Relaxed structures from a DFT study of interstitial H at the coincidence interface of tetragonal MoSi2(110) with β-Si3N4(0001)

They can include metastable forms and reference structures, such as a clean host or a free molecule. Learned potentials proposed many of the starting structures, and made any amorphous part.

A slab (HMo18N32Si60), relaxed in r2SCAN with the first 23 atoms held:
111
Lattice="6.7653 3.9183 0 -6.7868 3.9183 0 0 0 36.77" pbc="T T F"
N -0.237 2.461 15.292
N -4.623 2.764 15.269
Si 3.913 4.116 15.349
N -2.154 6.42 15.278
Si 1.504 2.248 15.356
Si 1.093 5.274 15.412
N 2.167 3.876 15.477
N 2.047 1.276 16.677
Si -4.085 3.576 16.692
N 4.467 5.071 16.654
Si -1.153 2.476 16.771
N -2.33 3.887 16.775
N 0.05 5.395 16.824
Si -1.728 5.633 16.766
Si 1.743 1.267 18.424
Si 4.189 4.919 18.395
Si -0.14 4.968 18.615
Si -2.494 3.752 18.793
Mo 1.912 6.416 18.927
Mo -0.333 2.449 19.139
Si 2.005 3.74 19.099
Si 6.443 3.812 19.066
Mo -2.563 6.351 19.054
H 2.074 3.881 5.5
N 2.387 4.532 6.215
Si 1.048 5.652 6.607
N -0.371 1.829 6.724
N -2.213 6.509 6.744
N -5.072 3.347 6.78
Si 3.851 4.022 6.937
Si 0.92 0.926 7.075
N -2.272 3.865 7.949
Si -1.641 5.561 8.014
Si -1.277 2.386 8.056
N 0.141 5.343 8.088
Si -3.984 3.704 8.184
N 4.273 5.033 8.24
N 2.018 1.357 8.281
N 2.163 3.875 9.532
Si 1.128 5.311 9.55
Si 1.445 2.282 9.612
N -0.317 2.419 9.553
N -4.575 2.814 9.573
Si 3.919 4.051 9.631
N -2.098 6.365 9.559
N 1.935 1.393 11.036
Si -1.304 2.446 11.001
Si -4.112 3.694 11.016
N -2.35 3.88 10.979
N 4.443 4.911 11.04
N 0.147 5.319 11.003
Si -1.62 5.499 10.992
N -0.31 2.438 12.441
N -4.625 2.836 12.441
N -2.101 6.363 12.438
Si 1.454 2.254 12.475
N 2.177 3.873 12.481
Si 3.944 4.058 12.476
Si 1.124 5.301 12.473
N 1.957 1.383 13.894
Si -1.288 2.451 13.895
Si -4.111 3.68 13.878
N -2.349 3.878 13.926
N 4.439 4.932 13.888
N 0.128 5.307 13.92
Si -1.633 5.504 13.889
Si -3.728 3.094 21.124
Si 3.069 1.777 21.21
Si 5.297 3.089 21.207
Si 0.798 5.722 21.201
Mo 0.807 0.473 21.291
Si -1.466 1.788 21.253
Si 0.805 3.095 21.255
Mo -1.461 4.401 21.274
Mo 3.048 4.417 21.296
Si 1.934 1.135 23.497
Mo -0.326 2.441 23.528
Mo 4.189 2.445 23.522
Si -2.577 3.757 23.455
Si 1.942 3.759 23.473
Si 6.459 3.754 23.468
Si -0.344 5.05 23.478
Si 4.179 5.055 23.509
Mo 1.926 6.365 23.515
Si -3.718 3.095 25.745
Si 0.804 5.715 25.747
Mo 0.812 0.486 25.767
Si -1.443 1.796 25.76
Si 3.075 1.795 25.755
Si 0.801 3.096 25.758
Si 5.318 3.093 25.753
Mo -1.456 4.404 25.764
Mo 3.06 4.403 25.769
Si 1.924 1.128 28.037
Mo -0.323 2.445 28.009
Mo 4.195 2.444 28.009
Si -2.569 3.76 28.037
Si 1.948 3.76 28.041
Si 6.466 3.76 28.039
Si -0.346 5.047 28.035
Si 4.172 5.047 28.038
Mo 1.926 6.363 28.006
Mo 0.812 0.484 30.199
Mo -1.458 4.403 30.199
Mo 3.06 4.404 30.2
Si -1.428 1.811 30.274
Si 3.09 1.811 30.273
Si -3.735 3.077 30.273
Si 0.782 3.076 30.275
Si 5.299 3.077 30.274
Si 0.82 5.73 30.27

A slab (Mo18N32Si60), relaxed in r2SCAN with the first 23 atoms held:
110
Lattice="6.7653 3.9183 0 -6.7868 3.9183 0 0 0 36.77" pbc="T T F"
N -0.237 2.461 15.292
N -4.623 2.764 15.269
Si 3.913 4.116 15.349
N -2.154 6.42 15.278
Si 1.504 2.248 15.356
Si 1.093 5.274 15.412
N 2.167 3.876 15.477
N 2.047 1.276 16.677
Si -4.085 3.576 16.692
N 4.467 5.071 16.654
Si -1.153 2.476 16.771
N -2.33 3.887 16.775
N 0.05 5.395 16.824
Si -1.728 5.633 16.766
Si 1.743 1.267 18.424
Si 4.189 4.919 18.395
Si -0.14 4.968 18.615
Si -2.494 3.752 18.793
Mo 1.912 6.416 18.927
Mo -0.333 2.449 19.139
Si 2.005 3.74 19.099
Si 6.443 3.812 19.066
Mo -2.563 6.351 19.054
N 2.395 4.602 6.27
N -0.371 1.895 6.714
N -2.2 6.532 6.738
N -5.108 3.396 6.757
Si 1.309 5.647 6.837
Si 3.802 4.028 6.901
Si 0.908 0.99 7.055
N -2.276 3.882 7.953
Si -1.647 5.586 7.995
Si -1.287 2.388 8.053
N 0.154 5.346 8.075
Si -3.985 3.75 8.176
N 4.326 5.002 8.245
N 2.012 1.385 8.275
Si 1.442 2.3 9.613
N -0.316 2.442 9.559
N -4.58 2.828 9.558
N 2.172 3.887 9.558
Si 3.941 4.054 9.621
Si 1.133 5.31 9.569
N -2.092 6.362 9.561
N 1.935 1.397 11.035
Si -1.303 2.447 10.999
Si -4.111 3.7 11.01
N -2.352 3.88 10.989
N 4.45 4.912 11.045
N 0.144 5.323 11.009
Si -1.625 5.498 10.989
N -0.309 2.441 12.445
N -4.626 2.838 12.438
N -2.103 6.363 12.44
Si 1.455 2.256 12.473
N 2.177 3.875 12.492
Si 3.945 4.06 12.473
Si 1.124 5.301 12.475
N 1.957 1.384 13.897
Si -1.289 2.451 13.892
Si -4.111 3.681 13.873
N -2.349 3.878 13.932
N 4.439 4.932 13.891
N 0.127 5.309 13.924
Si -1.634 5.504 13.886
Si -3.727 3.094 21.124
Si 5.298 3.089 21.207
Si -3.717 5.695 21.209
Si 0.799 5.722 21.201
Mo 0.808 0.473 21.291
Si -1.466 1.788 21.253
Si 0.806 3.095 21.254
Mo -1.46 4.4 21.274
Mo 3.048 4.417 21.296
Si 1.935 1.135 23.496
Mo -0.325 2.44 23.528
Mo 4.19 2.445 23.522
Si -2.576 3.757 23.455
Si 1.943 3.759 23.473
Si 6.46 3.754 23.468
Si -0.342 5.05 23.478
Si 4.18 5.055 23.509
Mo 1.927 6.365 23.515
Si -3.717 3.095 25.745
Si 0.805 5.714 25.747
Mo 0.813 0.486 25.767
Si -1.442 1.796 25.76
Si 3.076 1.795 25.755
Si 0.802 3.096 25.758
Si 5.32 3.093 25.753
Mo -1.455 4.404 25.764
Mo 3.061 4.403 25.769
Si 1.926 1.129 28.037
Mo -0.321 2.445 28.009
Mo 4.197 2.444 28.008
Si -2.568 3.76 28.037
Si 1.95 3.761 28.041
Si 6.467 3.76 28.039
Si -0.344 5.048 28.035
Si 4.173 5.048 28.038
Mo 1.927 6.363 28.006
Mo 0.814 0.485 30.199
Mo -1.456 4.404 30.199
Mo 3.061 4.404 30.2
Si -1.427 1.812 30.274
Si 3.091 1.812 30.273
Si -3.734 3.078 30.272
Si 0.783 3.077 30.275
Si 5.301 3.077 30.274
Si 0.821 5.73 30.27

A slab (HMo18N32Si60), relaxed in r2SCAN with the first 23 atoms held:
111
Lattice="6.7653 3.9183 0 -6.7868 3.9183 0 0 0 36.77" pbc="T T F"
N -0.237 2.461 15.292
N -4.623 2.764 15.269
Si 3.913 4.116 15.349
N -2.154 6.42 15.278
Si 1.504 2.248 15.356
Si 1.093 5.274 15.412
N 2.167 3.876 15.477
N 2.047 1.276 16.677
Si -4.085 3.576 16.692
N 4.467 5.071 16.654
Si -1.153 2.476 16.771
N -2.33 3.887 16.775
N 0.05 5.395 16.824
Si -1.728 5.633 16.766
Si 1.743 1.267 18.424
Si 4.189 4.919 18.395
Si -0.14 4.968 18.615
Si -2.494 3.752 18.793
Mo 1.912 6.416 18.927
Mo -0.333 2.449 19.139
Si 2.005 3.74 19.099
Si 6.443 3.812 19.066
Mo -2.563 6.351 19.054
N 2.17 3.866 6.498
N -0.301 2.463 6.699
N -4.592 2.795 6.7
N -2.16 6.348 6.704
Si 1.283 2.416 6.936
Si 3.869 3.821 6.936
Si 1.354 5.357 6.942
Si -1.312 2.446 8.046
Si -4.104 3.682 8.045
Si -1.638 5.479 8.049
N 1.977 1.416 8.138
N -2.352 3.869 8.074
N 4.381 4.925 8.138
N 0.143 5.255 8.146
N 2.169 3.866 9.544
Si 1.424 2.24 9.604
N -0.336 2.396 9.563
N -4.633 2.862 9.564
Si 3.951 4.034 9.604
Si 1.13 5.324 9.615
N -2.08 6.352 9.566
N 1.94 1.386 11.025
Si -1.308 2.441 11.002
Si -4.11 3.687 10.998
N -2.352 3.87 11.017
N 4.431 4.91 11.022
N 0.136 5.306 11.041
Si -1.631 5.486 11.004
N -0.31 2.424 12.444
N -4.625 2.833 12.44
N -2.109 6.363 12.444
Si 1.453 2.251 12.467
N 2.172 3.87 12.489
Si 3.936 4.058 12.466
Si 1.123 5.301 12.49
N 1.958 1.383 13.893
Si -1.289 2.448 13.892
Si -4.109 3.679 13.872
N -2.347 3.876 13.938
N 4.435 4.931 13.885
N 0.124 5.307 13.933
Si -1.637 5.502 13.889
Si -3.726 3.095 21.123
Si 3.071 1.778 21.211
Si 5.299 3.09 21.207
Si 0.801 5.724 21.201
Mo 0.809 0.475 21.287
Si -1.465 1.789 21.254
Si 0.808 3.096 21.254
Mo -1.458 4.401 21.268
Mo 3.051 4.417 21.294
Si 1.937 1.135 23.496
Mo -0.323 2.442 23.524
Mo 4.194 2.442 23.517
Si -2.575 3.758 23.453
Si 1.946 3.76 23.473
Si 6.462 3.755 23.467
Si -0.341 5.051 23.476
Si 4.181 5.055 23.509
Mo 1.927 6.369 23.51
Si -3.715 3.092 25.745
Si 0.809 5.713 25.748
Mo 0.816 0.486 25.767
Si -1.44 1.797 25.757
Si 3.077 1.799 25.755
Si 0.804 3.096 25.756
Si 5.319 3.095 25.754
Mo -1.454 4.405 25.764
Mo 3.063 4.404 25.756
Si 1.928 1.128 28.038
Mo -0.319 2.445 28
Mo 4.195 2.451 28.011
Si -2.567 3.761 28.037
Si 1.942 3.756 28.039
Si 6.469 3.759 28.04
Si -0.343 5.049 28.035
Si 4.185 5.054 28.035
Mo 1.932 6.357 28.009
Mo 0.816 0.484 30.2
Mo -1.454 4.405 30.199
Mo 3.063 4.404 30.248
Si -1.424 1.81 30.275
Si 3.101 1.807 30.279
Si -3.74 3.081 30.279
Si 0.784 3.078 30.277
Si 5.299 3.075 30.28
Si 0.827 5.732 30.275
H 3.054 4.401 31.998
